Relaxed crystal structures

Sc2Ni2Cu (Immm), relaxed in r2SCAN:
{"group": "Immm", "cell": {"a": 3.999, "b": 5.115, "c": 7.436}, "sites": [["Sc", "4i", 0, 0, 0.2953], ["Ni", "4g", 0, 0.2707, 0], ["Cu", "2b", 0, 0.5, 0.5]]}

Ca3Ni3Cu (Cmcm), relaxed in r2SCAN:
{"group": "Cmcm", "cell": {"a": 4.196, "b": 10.108, "c": 12.614}, "sites": [["Ca", "4c", 0, 0.016, 0.25], ["Ca", "8f", 0, 0.2729, 0.6035], ["Ni", "4c", 0, 0.3289, 0.25], ["Ni", "8f", 0, 0.4379, 0.0843], ["Cu", "4a", 0, 0, 0]]}
